Relaxed crystal structures

CsCu2Sc3Te6 (C2/m), relaxed in r2SCAN+rVV10:
{"group": "C2/m", "cell": {"a": 17.812, "b": 4.14, "c": 10.283, "beta": 113.41}, "sites": [["Cs", "2a", 0, 0, 0], ["Cu", "4i", 0.2745, 0, 0.0835], ["Sc", "2c", 0, 0, 0.5], ["Sc", "4i", 0.2884, 0, 0.3652], ["Te", "4i", 0.1401, 0, 0.4225], ["Te", "4i", 0.298, 0, 0.8516], ["Te", "4i", 0.4267, 0, 0.2848]]}

ZnGaAsTe (Pmn21), relaxed in r2SCAN+rVV10:
{"group": "Pmn2_1", "cell": {"a": 4.111, "b": 8.348, "c": 5.862}, "sites": [["Zn", "2a", 0, 0.1455, 0], ["Te", "2a", 0, 0.8699, 0.7759], ["Ga", "2a", 0, 0.604, 0.0298], ["As", "2a", 0, 0.3809, 0.761]]}

ZnGaSbTe (P1), relaxed in r2SCAN+rVV10:
{"group": "P1", "cell": {"a": 6.109, "b": 7.471, "c": 8.636, "alpha": 106.85, "beta": 90.05, "gamma": 65.73}, "sites": [["Zn", "1a", 0, 0, 0], ["Zn", "1a", 0.6652, 0.6691, 0.1655], ["Zn", "1a", 0.3366, 0.3344, 0.3437], ["Ga", "1a", 0.0056, 0.0117, 0.519], ["Ga", "1a", 0.6759, 0.6676, 0.6832], ["Ga", "1a", 0.333, 0.34, 0.8325], ["Te", "1a", 0.5791, 0.3363, 0.0912], ["Te", "1a", 0.2446, 0.0044, 0.2571], ["Te", "1a", 0.9161, 0.6722, 0.4223], ["Sb", "1a", 0.5879, 0.3383, 0.5857], ["Sb", "1a", 0.2618, 0.0019, 0.7628], ["Sb", "1a", 0.9222, 0.6732, 0.9299]]}

ZnGaAsTe (Pmm2), relaxed in r2SCAN+rVV10:
{"group": "Pmm2", "cell": {"a": 4.119, "b": 12.551, "c": 5.84}, "sites": [["Zn", "1a", 0, 0, 0], ["Te", "1c", 0.5, 0, 0.2669], ["Zn", "2h", 0.5, 0.1849, 0.4812], ["Te", "2g", 0, 0.1758, 0.757], ["Ga", "2g", 0, 0.3515, 0.0137], ["As", "2h", 0.5, 0.343, 0.2468], ["Ga", "1d", 0.5, 0.5, 0.4984], ["As", "1b", 0, 0.5, 0.7398]]}
